Relaxed structures from a DFT study of an N dangling bond (backed by two Si) near the interface of nitrided SiO2 on Si(110)

They can include metastable forms and reference structures, such as a clean host or a free molecule. Learned potentials proposed many of the starting structures, and made any amorphous part.

A reaction's end (H5N8O68Si155, charge +1), relaxed in r2SCAN:
236
Lattice="10.8886 0 0 0 11.5491 0 -0.726 -0.4287 31.4864" pbc="T T T"
N 2.421 2.976 0.143
O 5.164 3.352 0.084
H 4.08 1.022 0.277
Si 1.271 7.892 0.512
Si 1.159 4.064 0.742
Si 2.554 5.896 0.657
Si 7.822 5.476 0.821
Si 7.759 1.76 0.864
Si 6.618 7.497 0.917
Si 2.825 9.555 0.89
Si 6.58 11.303 0.919
Si 7.958 9.415 1.031
Si 1.172 11.272 1.011
Si 2.527 1.602 1.129
Si 6.391 3.611 1.159
Si 9.386 5.574 2.646
Si 10.761 7.559 2.56
Si 9.355 1.761 2.664
Si 10.801 3.635 2.729
Si 3.81 5.726 2.743
Si 5.296 7.534 2.857
Si 9.352 9.429 2.896
Si 3.957 9.467 2.911
Si 5.296 11.362 2.89
Si 10.698 11.364 2.907
Si 3.929 1.732 3.004
Si 5.13 3.771 3.044
Si 1.126 7.553 4.628
Si 8.022 1.799 4.661
Si 1.178 3.697 4.722
Si 8.064 5.623 4.669
Si 2.497 5.655 4.693
Si 6.65 3.731 4.815
Si 6.662 7.521 4.759
Si 8.004 9.449 4.812
Si 2.508 9.456 4.753
Si 1.161 11.389 4.823
Si 6.691 11.406 4.768
Si 2.508 1.758 4.851
Si 9.342 1.792 6.635
Si 3.892 5.632 6.624
Si 9.357 5.629 6.646
Si 10.704 7.559 6.618
Si 3.929 1.779 6.725
Si 5.279 3.719 6.717
Si 10.714 3.706 6.652
Si 5.277 7.538 6.666
Si 3.913 9.468 6.659
Si 9.343 9.471 6.733
Si 5.284 11.398 6.679
Si 10.685 11.402 6.724
Si 2.552 1.784 8.639
Si 7.981 1.786 8.576
Si 1.19 3.708 8.576
Si 6.629 3.717 8.629
Si 2.544 5.637 8.562
Si 7.995 5.637 8.588
Si 1.185 7.561 8.557
Si 6.621 7.552 8.605
Si 2.551 9.483 8.588
Si 7.978 9.478 8.646
Si 1.189 11.409 8.622
Si 6.623 11.405 8.626
Si -0.174 -0.138 10.542
Si 9.354 1.785 10.501
Si -0.172 3.711 10.498
Si 5.259 3.72 10.534
Si 3.895 5.642 10.497
Si 9.357 5.642 10.522
Si -0.171 7.57 10.507
Si 5.256 7.564 10.521
Si 3.898 9.489 10.524
Si 5.262 -0.139 10.563
Si 3.907 1.789 10.57
Si 9.349 9.489 10.564
Si 7.98 1.784 12.423
Si 1.181 3.711 12.426
Si 6.632 3.714 12.434
Si 2.536 5.649 12.42
Si 6.622 7.579 12.44
Si 1.182 -0.131 12.469
Si 6.623 -0.132 12.501
Si 2.55 1.783 12.501
Si 7.981 5.654 12.451
Si 1.177 7.576 12.45
Si 2.548 9.5 12.457
Si 7.989 9.496 12.498
Si -0.248 3.71 14.293
Si 5.248 3.703 14.328
Si 3.938 5.651 14.313
Si -0.192 -0.125 14.38
Si 9.309 1.771 14.36
Si 9.332 5.658 14.39
Si -0.187 7.584 14.389
Si 5.279 7.597 14.369
Si 3.933 9.53 14.371
Si 9.349 9.509 14.434
Si 5.314 -0.128 14.484
Si 3.903 1.771 14.451
Si 1.131 3.731 16.156
Si 6.607 3.692 16.218
Si 2.514 5.622 16.161
Si 1.29 7.609 16.226
Si 1.097 -0.132 16.345
Si 2.442 1.81 16.33
Si 7.968 1.786 16.306
Si 7.935 5.639 16.307
Si 6.7 7.628 16.256
Si 2.562 9.569 16.27
Si 8.092 9.514 16.442
Si 6.631 -0.169 16.499
Si 3.943 5.644 17.98
Si 5.228 7.576 18.037
Si 5.249 3.725 18.105
Si -0.147 3.778 18.089
Si 9.447 5.71 18.092
Si 9.339 1.877 18.209
Si 0.017 7.512 18.159
Si -0.241 -0.062 18.334
Si 3.767 1.794 18.267
Si 3.799 9.394 18.265
Si 5.098 -0.095 18.383
Si 9.497 9.388 18.407
O 0.967 3.963 19.307
O 6.352 4.037 19.327
H 8.465 1.948 19.415
O 3.207 5.825 19.443
O 5.927 7.502 19.523
O 2.757 8.922 19.473
O 0.743 0.235 19.619
O 9.063 5.955 19.706
N 0.662 7.103 19.776
O 8.641 9.055 19.785
O 5.63 0.391 19.923
N 3.176 1.439 19.928
Si 1.856 8.081 20.556
Si 1.678 1.05 20.651
Si 10.287 6.351 20.74
Si 4.628 1.301 20.877
Si 1.058 3.91 20.932
Si 6.02 4.063 20.923
Si 3.451 5.681 21.041
O 4.993 2.853 21.139
Si 5.915 7.155 21.097
O 0.9 2.337 21.297
N 5.195 5.56 21.347
Si 8.553 8.479 21.308
O 1.112 9.24 21.428
O 2.52 4.418 21.46
O 7.431 7.342 21.549
N -0.22 4.885 21.587
O 7.362 3.61 21.728
N 2.824 7.161 21.704
O 9.844 7.578 21.718
O 2.042 0.103 21.898
O 5.146 8.296 21.963
O 8.305 9.779 22.22
O 8.227 0.937 22.318
O 4.664 0.698 22.373
Si 1.723 10.226 22.547
Si 7.825 2.459 22.801
Si 3.788 8.101 22.822
O 3.068 9.518 23.117
Si 8.042 11.066 23.14
Si 10.024 4.522 23.155
O 9.21 3.111 23.373
O 8.995 5.671 23.643
Si 5.529 0.814 23.738
O 0.682 10.483 23.725
O 6.506 2.154 23.761
O 6.541 11.088 23.771
O 0.502 4.527 24.048
O 4.183 7.469 24.274
O 9.065 10.952 24.379
O 6.732 6.809 24.505
Si 8.168 6.179 24.941
Si -0.335 10.702 24.928
O 4.46 0.774 24.973
Si 5.327 6.928 25.292
Si 0.926 5.276 25.403
O 0.779 6.909 25.367
O 9.028 7.364 25.632
O 0.054 0.477 25.787
O 4.886 5.457 25.787
O 2.383 4.74 25.864
H 7.925 5.072 25.873
O -0.236 9.383 25.873
Si -0.393 7.793 26.122
O 4.897 10.156 26.312
Si 4.118 0.001 26.354
O -0.231 4.847 26.452
Si 3.79 4.724 26.684
O 5.547 7.761 26.682
O 2.574 11.175 26.742
O 4.401 3.274 27.068
Si -0.44 0.901 27.264
O 8.954 0.268 27.402
Si 5.598 9.203 27.394
O -0.421 2.486 27.518
O 4.665 0.825 27.637
O 7.111 9.75 27.599
O -0.297 7.506 27.721
Si -0.217 4.052 27.832
O 3.558 5.441 28.121
Si 1.866 10.845 28.175
Si 4.586 2.273 28.327
Si 8.15 10.753 28.314
O 0.597 0.271 28.354
O 1.402 9.317 28.389
O 1.184 4.358 28.585
O 9.473 4.643 28.748
O 4.787 9.206 28.836
Si 0.648 7.989 28.931
O 9.278 9.821 29.007
Si 2.305 5.404 29.132
O 5.927 2.357 29.24
O 1.787 6.907 29.239
O 3.309 2.535 29.323
O 7.333 0.076 29.406
O 2.949 11.071 29.385
O 8.446 2.484 29.681
Si 7.152 1.573 29.992
Si 3.999 9.989 30.022
Si 8.934 3.962 30.099
N -0.162 8.096 30.467
Si 9.6 9.39 30.518
N 2.724 4.898 30.714
Si 3.07 3.217 30.782
O 7.815 4.876 30.818
O 3.106 9.079 31.045
O 5.019 10.821 30.967
O 10.157 3.75 31.118
H 2.876 0.467 31.161
H 5.017 7.146 31.198
O 8.225 8.944 31.209
O -0.629 10.691 31.259

A reaction's end (H5N8O68Si155, charge +1), relaxed in r2SCAN:
236
Lattice="10.8886 0 0 0 11.5491 0 -0.726 -0.4287 31.4864" pbc="T T T"
Si 1.295 7.786 0.534
Si 2.467 5.646 0.701
Si 7.772 1.779 0.849
Si 7.994 5.538 0.926
Si 6.675 7.498 0.908
Si 2.815 9.522 0.867
Si 6.535 11.351 0.907
Si 7.953 9.466 1.016
Si 1.251 11.335 0.987
Si 2.36 1.866 1.133
Si 6.534 3.716 1.128
Si 1.058 3.809 1.118
Si 10.77 7.618 2.605
Si 9.327 1.776 2.703
Si 3.808 5.704 2.726
Si 9.345 5.716 2.829
Si 5.295 7.527 2.829
Si 5.115 3.743 2.944
Si 3.963 9.469 2.881
Si 9.345 9.497 2.893
Si 5.234 11.418 2.866
Si 10.73 11.407 2.88
Si 3.82 1.764 2.966
Si 10.598 3.752 2.963
Si 1.138 7.59 4.647
Si 7.971 1.802 4.67
Si 2.486 5.668 4.69
Si 2.519 9.488 4.744
Si 1.151 3.724 4.809
Si 6.61 3.745 4.763
Si 7.973 5.682 4.757
Si 6.601 7.57 4.779
Si 7.969 9.488 4.799
Si 1.157 11.417 4.818
Si 6.626 11.428 4.758
Si 2.496 1.792 4.874
Si 9.318 1.807 6.633
Si 3.87 5.654 6.624
Si 10.682 7.583 6.62
Si 3.899 1.804 6.745
Si 5.252 3.737 6.688
Si 10.679 3.73 6.711
Si 9.327 5.657 6.684
Si 5.23 7.577 6.684
Si 3.877 9.502 6.675
Si 9.315 9.496 6.72
Si 5.251 11.422 6.688
Si 10.668 11.421 6.712
Si 7.959 1.802 8.573
Si 1.163 3.725 8.613
Si 6.608 3.734 8.604
Si 2.516 5.654 8.561
Si 7.967 5.659 8.613
Si 1.156 7.579 8.56
Si 6.595 7.574 8.608
Si 2.513 9.506 8.595
Si 7.957 9.496 8.64
Si 1.155 11.43 8.623
Si 6.602 11.422 8.624
Si 2.524 1.801 8.653
Si -0.202 -0.123 10.541
Si 9.328 1.799 10.502
Si -0.199 3.725 10.523
Si 5.238 3.731 10.515
Si 3.873 5.654 10.49
Si 9.331 5.656 10.539
Si -0.196 7.581 10.51
Si 5.23 7.58 10.52
Si 3.872 9.503 10.521
Si 5.239 -0.127 10.558
Si 3.886 1.8 10.572
Si 9.326 9.501 10.559
Si 7.955 1.792 12.42
Si 1.163 3.719 12.437
Si 6.608 3.722 12.42
Si 2.517 5.656 12.416
Si 1.158 7.583 12.446
Si 6.598 7.588 12.437
Si 1.161 -0.122 12.463
Si 6.602 -0.125 12.492
Si 2.529 1.79 12.499
Si 7.954 5.663 12.459
Si 2.526 9.508 12.453
Si 7.967 9.502 12.491
Si -0.269 3.715 14.296
Si 5.228 3.706 14.315
Si 3.92 5.654 14.306
Si -0.213 -0.122 14.371
Si 3.885 1.773 14.442
Si 9.29 1.775 14.352
Si 9.312 5.661 14.391
Si -0.206 7.585 14.382
Si 5.259 7.6 14.364
Si 3.912 9.533 14.364
Si 9.332 9.511 14.421
Si 5.295 -0.127 14.471
Si 1.113 3.731 16.154
Si 6.59 3.691 16.203
Si 2.498 5.619 16.154
Si 1.274 7.604 16.217
Si 6.687 7.626 16.244
Si 1.077 -0.136 16.335
Si 2.417 1.809 16.309
Si 7.952 1.788 16.298
Si 7.918 5.637 16.306
Si 2.542 9.566 16.26
Si 8.079 9.51 16.428
Si 6.621 -0.171 16.474
Si 3.929 5.639 17.969
Si 5.218 7.568 18.021
Si 5.231 3.718 18.087
Si -0.161 3.768 18.086
Si 9.43 5.696 18.09
Si 0.004 7.495 18.149
Si 3.747 1.788 18.23
Si 9.321 1.87 18.202
Si 3.792 9.387 18.243
Si -0.261 -0.07 18.32
Si 5.086 -0.097 18.339
Si 9.488 9.374 18.387
O 0.946 3.964 19.312
O 6.332 4.02 19.318
H 8.451 1.942 19.411
O 3.201 5.816 19.44
O 5.917 7.487 19.509
O 2.76 8.903 19.456
O 0.719 0.231 19.61
O 9.063 5.925 19.712
N 0.657 7.08 19.766
O 8.628 9.026 19.762
O 5.632 0.408 19.869
N 3.159 1.428 19.895
Si 1.854 8.063 20.531
Si 1.664 1.046 20.628
Si 10.287 6.332 20.738
Si 4.616 1.295 20.825
Si 1.051 3.902 20.933
Si 6 4.047 20.911
Si 3.445 5.673 21.036
O 4.965 2.843 21.133
Si 5.91 7.141 21.081
O 0.896 2.33 21.294
N 5.187 5.548 21.344
Si 8.551 8.454 21.283
O 1.105 9.23 21.386
O 2.511 4.414 21.463
O 7.426 7.322 21.535
N -0.218 4.875 21.609
O 7.338 3.583 21.72
N 2.82 7.156 21.698
O 9.842 7.563 21.709
O 2.024 0.103 21.881
O 5.147 8.288 21.948
O 8.314 9.76 22.188
O 4.66 0.647 22.301
O 8.226 0.915 22.314
Si 1.71 10.217 22.503
Si 7.801 2.433 22.79
Si 3.785 8.111 22.799
O 3.062 9.529 23.081
Si 8.038 11.033 23.115
Si 9.998 4.504 23.16
O 9.174 3.098 23.378
O 8.966 5.662 23.622
Si 5.508 0.751 23.668
O 6.471 2.103 23.736
O 0.65 10.434 23.672
O 6.529 11.038 23.724
O 0.44 4.496 24.11
O 4.179 7.53 24.276
O 9.043 10.904 24.369
O 6.731 6.869 24.467
O 4.401 0.658 24.87
Si 8.15 6.209 24.905
Si -0.344 10.664 24.884
Si 5.336 6.983 25.269
Si 0.918 5.256 25.438
O 0.76 6.882 25.398
O 9.022 7.387 25.585
O 0.062 0.451 25.719
O 4.9 5.501 25.728
O 2.41 4.751 25.836
H 7.898 5.118 25.858
O -0.212 9.374 25.867
Si -0.411 7.79 26.123
Si 4.106 -0.13 26.245
O 4.972 10.085 26.271
Si 3.834 4.739 26.615
O -0.152 4.812 26.574
O 5.567 7.721 26.709
O 2.591 10.998 26.679
O 4.527 3.272 26.84
Si -0.43 0.796 27.213
O 8.97 0.167 27.358
Si 5.627 9.167 27.418
O 4.663 0.775 27.474
O -0.433 2.378 27.499
O 7.142 9.688 27.639
O -0.38 7.506 27.719
Si -0.096 3.896 27.875
Si 4.829 2.244 28.029
O 3.616 5.321 28.13
Si 1.88 10.688 28.122
O 0.622 0.137 28.266
Si 8.201 10.68 28.333
O 1.446 3.972 28.449
O 1.473 9.149 28.397
H 2.635 2.84 28.632
O 4.801 9.211 28.842
Si 0.609 7.869 28.935
O 6.062 2.271 29.027
O 9.838 4.56 28.99
O 9.342 9.767 29.015
O 3.521 2.637 29.064
Si 2.332 5.218 29.123
O 1.62 6.628 29.149
O 2.946 11.033 29.314
O 7.423 0.039 29.423
O 8.481 2.513 29.631
Si 7.234 1.553 29.965
Si 3.987 9.988 30.03
Si 9.161 3.83 30.267
N -0.141 8.027 30.484
Si 9.656 9.363 30.544
H 2.794 0.949 30.604
Si 3.405 3.125 30.741
N 2.62 4.652 30.713
O 8.157 4.845 31.021
O 3.11 9.035 31.015
O 4.951 10.89 30.961
N 2.616 1.735 31.224
O -0.578 3.276 31.236
O 4.903 3.356 31.213
H 5.086 7.093 31.177
O 8.255 8.968 31.217
O -0.563 10.673 31.237

A reaction's end (H5N8O68Si155, charge +1), relaxed in r2SCAN:
236
Lattice="10.8886 0 0 0 11.5491 0 -0.726 -0.4287 31.4864" pbc="T T T"
N 2.483 2.947 0.138
O 5.227 3.354 0.051
Si 1.295 7.872 0.492
Si 2.597 5.874 0.645
Si 1.19 4.034 0.711
Si 7.844 5.492 0.821
Si 7.787 1.76 0.857
Si 6.605 7.492 0.919
Si 2.853 9.553 0.873
Si 6.563 11.336 0.896
Si 7.929 9.418 0.976
Si 1.175 11.25 1.026
Si 6.428 3.613 1.149
Si 2.441 1.629 1.205
Si 10.775 7.556 2.541
Si 9.416 5.564 2.634
Si 9.379 1.743 2.657
Si -0.058 3.609 2.716
Si 3.829 5.707 2.739
Si 5.3 7.525 2.86
Si 9.342 9.423 2.851
Si 3.968 9.464 2.903
Si 10.708 11.342 2.933
Si 5.314 11.351 2.882
Si 3.947 1.721 2.972
Si 5.152 3.758 3.028
Si 1.138 7.548 4.612
Si 8.041 1.787 4.652
Si 1.202 3.682 4.712
Si 2.508 5.646 4.681
Si 8.086 5.608 4.656
Si 2.525 9.447 4.749
Si 2.534 1.744 4.842
Si 6.669 3.719 4.801
Si 6.68 7.509 4.751
Si 8.018 9.438 4.788
Si 1.18 11.38 4.833
Si 6.705 11.396 4.761
Si 9.359 1.781 6.627
Si 10.732 3.694 6.64
Si 3.907 5.622 6.612
Si 9.375 5.618 6.635
Si 10.72 7.549 6.605
Si 3.951 1.768 6.716
Si 5.297 3.71 6.704
Si 5.295 7.524 6.659
Si 3.932 9.456 6.651
Si 9.358 9.461 6.712
Si 5.304 11.386 6.674
Si 10.701 11.393 6.726
Si 1.201 7.551 8.544
Si 2.569 1.773 8.628
Si 7.997 1.776 8.567
Si 1.207 3.697 8.564
Si 6.645 3.707 8.617
Si 2.56 5.626 8.55
Si 8.014 5.625 8.578
Si 6.639 7.54 8.596
Si 2.57 9.471 8.58
Si 7.995 9.466 8.63
Si 1.207 11.397 8.619
Si 6.642 11.393 8.619
Si 9.37 1.775 10.492
Si -0.155 3.7 10.487
Si 5.276 3.71 10.522
Si 3.911 5.631 10.486
Si 9.374 5.631 10.511
Si -0.154 7.559 10.496
Si 5.273 7.553 10.512
Si 3.916 9.477 10.515
Si 9.366 9.477 10.549
Si -0.158 11.4 10.535
Si 3.925 1.778 10.558
Si 5.279 11.399 10.553
Si 7.996 1.774 12.412
Si 1.198 3.701 12.415
Si 6.648 3.704 12.422
Si 2.553 5.638 12.41
Si 7.997 5.643 12.44
Si 1.194 7.566 12.439
Si 6.638 7.568 12.431
Si 2.565 9.489 12.447
Si 1.199 -0.142 12.46
Si 6.64 -0.142 12.49
Si 2.566 1.772 12.489
Si 8.005 9.485 12.483
Si 9.325 1.761 14.349
Si -0.232 3.7 14.282
Si 5.264 3.693 14.316
Si 3.954 5.641 14.302
Si -0.177 -0.135 14.37
Si 3.919 1.761 14.438
Si 9.348 5.647 14.378
Si -0.172 7.573 14.377
Si 5.295 7.586 14.36
Si 3.949 9.52 14.361
Si 9.364 9.499 14.419
Si 5.33 -0.138 14.473
Si 1.146 3.722 16.146
Si 6.622 3.682 16.206
Si 2.53 5.612 16.151
Si 1.307 7.598 16.214
Si 6.715 7.617 16.247
Si 1.111 -0.142 16.334
Si 2.456 1.801 16.314
Si 7.983 1.777 16.295
Si 7.951 5.629 16.294
Si 2.576 9.559 16.258
Si 8.107 9.503 16.426
Si 6.646 -0.179 16.486
Si 3.956 5.636 17.972
Si 5.242 7.568 18.028
Si 5.264 3.717 18.093
Si -0.134 3.768 18.079
Si 9.462 5.7 18.078
Si 0.035 7.5 18.147
Si 3.78 1.787 18.249
Si 9.352 1.867 18.197
Si -0.229 -0.072 18.321
Si 3.814 9.385 18.251
Si 5.111 -0.103 18.367
Si 9.512 9.375 18.39
O 0.977 3.956 19.3
O 6.366 4.032 19.315
H 8.477 1.938 19.403
O 3.222 5.814 19.436
O 5.929 7.499 19.519
O 2.776 8.907 19.46
O 0.754 0.228 19.606
O 9.077 5.948 19.691
N 0.679 7.091 19.764
O 8.648 9.035 19.76
O 5.643 0.387 19.906
N 3.187 1.433 19.909
Si 1.874 8.069 20.544
Si 1.69 1.044 20.636
Si 10.299 6.343 20.727
Si 4.638 1.296 20.857
Si 1.065 3.903 20.926
Si 6.033 4.056 20.911
Si 3.463 5.672 21.036
O 5.001 2.848 21.12
Si 5.924 7.146 21.093
O 0.911 2.329 21.286
N 5.207 5.55 21.34
Si 8.562 8.468 21.287
O 1.127 9.232 21.405
O 2.527 4.412 21.454
O 7.442 7.329 21.536
N -0.215 4.879 21.578
O 7.373 3.598 21.715
N 2.839 7.153 21.699
O 9.856 7.574 21.7
O 2.058 0.095 21.88
O 5.16 8.285 21.967
O 8.307 9.775 22.184
O 8.245 0.929 22.313
O 4.671 0.691 22.351
Si 1.733 10.219 22.526
Si 7.836 2.451 22.792
Si 3.8 8.095 22.823
Si 10.026 4.524 23.147
O 3.074 9.512 23.107
Si 8.046 11.051 23.12
O 9.216 3.11 23.367
O 8.992 5.67 23.634
Si 5.535 0.803 23.716
O 6.513 2.143 23.746
O 0.676 10.475 23.689
O 6.543 11.076 23.743
O 0.506 4.533 24.036
O 4.193 7.48 24.283
O 9.059 10.909 24.363
O 6.743 6.841 24.524
O 4.463 0.759 24.947
Si 8.181 6.198 24.936
Si -0.331 10.696 24.899
Si 5.335 6.947 25.311
Si 0.944 5.277 25.39
O 0.802 6.911 25.355
O 9.056 7.385 25.603
O 0.037 0.499 25.724
O 2.402 4.739 25.841
O 4.905 5.466 25.785
H 7.944 5.099 25.879
O -0.199 9.393 25.864
Si -0.367 7.801 26.106
Si 4.13 -0.02 26.326
O 4.947 10.158 26.297
O -0.208 4.844 26.443
Si 3.806 4.716 26.665
O 5.536 7.765 26.715
O 2.59 11.121 26.697
O 4.415 3.262 27.032
Si -0.445 0.897 27.212
O 8.956 0.252 27.372
Si 5.609 9.218 27.416
O -0.434 2.478 27.502
O 4.654 0.814 27.61
O 7.132 9.735 27.627
O -0.286 7.503 27.704
Si -0.206 4.042 27.819
O 3.57 5.418 28.109
Si 1.874 10.819 28.134
O 0.599 0.237 28.265
Si 4.591 2.262 28.295
Si 8.174 10.75 28.317
O 1.427 9.289 28.385
O 1.199 4.323 28.575
O 9.498 4.662 28.735
Si 0.664 7.965 28.917
O 4.798 9.284 28.856
O 9.313 9.833 29.017
Si 2.318 5.37 29.122
O 5.933 2.341 29.202
O 1.792 6.871 29.229
O 3.327 2.539 29.295
O 7.375 0.089 29.411
O 2.912 11.108 29.358
O 8.414 2.548 29.679
Si 7.155 1.588 29.981
Si 3.973 10.076 30.023
Si 8.945 4.008 30.093
H -0.002 1.308 30.222
H -0.668 1.27 30.537
N -0.157 8.052 30.451
Si 9.582 9.324 30.515
N 2.747 4.867 30.703
Si 3.12 3.184 30.77
O 7.844 4.938 30.817
O 3.123 9.102 31.03
O 4.939 10.95 30.988
O -0.714 3.795 31.113
O 8.179 8.862 31.144
H 4.995 7.104 31.204
O -0.689 10.573 31.358

A reaction's end (H5N8O68Si155, charge +1), relaxed in HSE06:
236
Lattice="10.8886 0 0 0 11.5491 0 -0.726 -0.4287 31.4864" pbc="T T T"
Si 1.314 7.777 0.52
H 1.51 1.066 0.733
Si 2.591 5.716 0.671
Si 7.74 1.762 0.852
Si 2.858 9.49 0.877
Si 6.558 11.314 0.913
Si 7.999 5.513 0.965
Si 6.655 7.452 0.953
Si 7.941 9.4 1.018
Si 1.079 4.004 1.103
Si 1.105 11.088 1.059
Si 2.553 2.201 1.19
Si 6.532 3.709 1.16
Si 10.797 7.616 2.612
Si 9.307 1.796 2.683
Si 3.826 5.704 2.752
Si 9.362 5.725 2.845
Si 10.612 3.758 2.943
Si 5.305 7.514 2.876
Si 3.968 9.453 2.914
Si 9.34 9.472 2.895
Si 5.263 11.379 2.873
Si 3.859 1.725 3.045
Si 5.119 3.738 2.973
Si 10.674 11.419 2.959
Si 7.983 1.808 4.675
Si 2.488 5.667 4.697
Si 1.14 7.585 4.661
Si 1.151 3.725 4.802
Si 6.616 3.743 4.784
Si 7.981 5.681 4.768
Si 6.611 7.569 4.811
Si 2.516 9.481 4.765
Si 7.978 9.481 4.811
Si 6.642 11.427 4.771
Si 2.484 1.788 4.908
Si 1.157 11.408 4.853
Si 9.319 1.807 6.641
Si 3.872 5.652 6.63
Si 10.682 7.579 6.628
Si 5.256 3.738 6.702
Si 10.681 3.728 6.709
Si 9.329 5.653 6.694
Si 5.231 7.574 6.701
Si 3.884 9.503 6.685
Si 9.319 9.492 6.732
Si 5.258 11.422 6.695
Si 10.664 11.419 6.737
Si 3.905 1.803 6.763
Si 1.16 -0.118 8.636
Si 7.959 1.803 8.577
Si 1.166 3.726 8.611
Si 6.608 3.735 8.615
Si 2.517 5.654 8.563
Si 7.968 5.659 8.619
Si 1.159 7.579 8.563
Si 6.596 7.573 8.618
Si 2.515 9.507 8.6
Si 7.956 9.496 8.646
Si 6.604 11.424 8.63
Si 2.526 1.802 8.664
Si -0.204 -0.12 10.546
Si 9.329 1.803 10.501
Si -0.199 3.728 10.518
Si 5.236 3.735 10.52
Si 3.872 5.656 10.491
Si 9.333 5.658 10.54
Si -0.196 7.584 10.509
Si 5.229 7.581 10.523
Si 3.873 9.505 10.523
Si 5.238 -0.125 10.561
Si 3.887 1.803 10.579
Si 9.327 9.504 10.56
Si 7.953 1.797 12.412
Si 1.162 3.723 12.432
Si 6.609 3.727 12.419
Si 2.513 5.661 12.411
Si 1.156 7.588 12.444
Si 6.599 7.591 12.432
Si 2.522 9.513 12.448
Si 1.161 -0.117 12.462
Si 6.602 -0.121 12.489
Si 2.528 1.795 12.501
Si 7.954 5.667 12.455
Si 7.965 9.507 12.487
Si 9.287 1.78 14.341
Si -0.273 3.719 14.287
Si 5.225 3.713 14.309
Si 3.918 5.661 14.295
Si -0.216 -0.116 14.365
Si 3.885 1.779 14.439
Si 9.31 5.666 14.383
Si -0.211 7.592 14.376
Si 5.255 7.608 14.35
Si 3.912 9.541 14.352
Si 9.328 9.518 14.414
Si 5.293 -0.12 14.466
Si 1.113 3.737 16.14
Si 2.491 5.627 16.136
Si 6.585 3.699 16.195
Si 1.272 7.615 16.204
Si 6.684 7.636 16.223
Si 2.539 9.575 16.244
Si 1.077 -0.127 16.323
Si 2.416 1.815 16.301
Si 7.943 1.794 16.279
Si 7.912 5.648 16.291
Si 8.072 9.521 16.416
Si 6.612 -0.163 16.468
Si 3.922 5.644 17.948
Si 5.21 7.572 17.993
Si 5.218 3.717 18.075
Si -0.17 3.784 18.065
Si 9.433 5.717 18.067
Si 0.003 7.516 18.138
Si 3.738 1.788 18.23
Si 9.317 1.883 18.173
Si 3.785 9.392 18.227
Si -0.265 -0.053 18.302
Si 5.074 -0.093 18.337
Si 9.482 9.392 18.372
O 0.923 3.98 19.294
O 6.315 4.018 19.299
H 8.448 1.95 19.38
O 3.196 5.833 19.412
O 2.743 8.918 19.427
O 5.923 7.478 19.466
O 0.702 0.261 19.591
O 9.064 5.946 19.681
N 0.65 7.104 19.749
O 8.624 9.054 19.742
O 5.61 0.406 19.865
N 3.149 1.422 19.884
Si 1.85 8.083 20.517
Si 1.648 1.063 20.619
Si 10.276 6.354 20.718
Si 4.602 1.296 20.826
Si 1.036 3.928 20.915
Si 5.983 4.047 20.892
Si 3.437 5.693 21.009
Si 5.906 7.146 21.039
O 4.939 2.852 21.102
O 0.892 2.356 21.27
N 5.179 5.558 21.308
Si 8.534 8.476 21.261
O 2.496 4.443 21.432
O 1.105 9.247 21.376
O 7.417 7.335 21.497
N -0.235 4.899 21.585
O 7.314 3.573 21.696
N 2.824 7.177 21.669
O 9.826 7.587 21.68
O 1.992 0.123 21.873
O 5.143 8.305 21.881
O 8.282 9.778 22.163
O 4.662 0.67 22.308
O 8.227 0.923 22.316
Si 1.708 10.231 22.496
Si 7.792 2.44 22.778
Si 3.8 8.137 22.76
O 3.077 9.553 23.03
Si 9.994 4.517 23.143
Si 8.036 11.042 23.112
O 9.162 3.117 23.343
O 8.977 5.671 23.638
Si 5.508 0.773 23.681
O 6.472 2.12 23.727
O 0.678 10.43 23.691
O 6.534 11.063 23.73
O 0.456 4.471 24.053
O 4.216 7.579 24.228
O 9.059 10.877 24.345
O 6.742 6.855 24.514
O 4.415 0.689 24.89
Si 8.148 6.162 24.94
Si -0.341 10.622 24.892
Si 5.317 6.993 25.261
Si 0.913 5.177 25.418
O 0.782 6.81 25.392
O 4.801 5.537 25.681
O 9.036 7.29 25.678
O 0.045 0.389 25.762
O 2.378 4.626 25.836
H 7.864 5.032 25.834
O -0.219 9.299 25.827
Si -0.375 7.719 26.127
Si 4.13 -0.052 26.297
O 4.95 10.13 26.302
O -0.234 4.747 26.482
Si 3.819 4.694 26.6
O 5.528 7.746 26.696
O 2.609 11.085 26.737
O 4.651 3.314 26.828
Si -0.439 0.793 27.244
O 8.966 0.147 27.404
Si 5.6 9.181 27.415
O 4.716 0.837 27.505
O -0.452 2.372 27.505
O -0.262 7.468 27.727
O 7.115 9.687 27.656
Si -0.19 3.922 27.846
Si 4.865 2.318 28.081
O 3.56 5.331 28.075
Si 1.893 10.755 28.163
O 0.601 0.149 28.317
O 1.485 9.213 28.437
Si 8.187 10.656 28.354
O 1.254 4.164 28.515
O 9.601 4.526 28.873
Si 0.696 7.883 28.944
O 4.785 9.217 28.85
O 6.228 2.289 28.957
O 9.306 9.699 29.024
O 3.679 2.735 29.086
Si 2.314 5.233 29.104
O 1.769 6.73 29.244
O 2.95 11.069 29.373
O 7.449 -0.011 29.491
O 8.613 2.383 29.838
Si 7.261 1.526 29.968
Si 3.991 10.002 30.032
Si 9.145 3.841 30.256
N -0.131 7.975 30.48
Si 9.581 9.219 30.525
Si 3.521 3.198 30.614
H 2.917 1.007 30.713
N 2.675 4.699 30.704
O 8.109 4.799 31.044
O 3.117 9.053 31.035
O 4.966 10.862 30.988
O -0.469 3.521 31.183
O 4.969 3.472 31.249
H 5.058 7.056 31.231
O 8.195 8.779 31.194
N 2.76 1.836 31.28
O -0.707 10.499 31.348
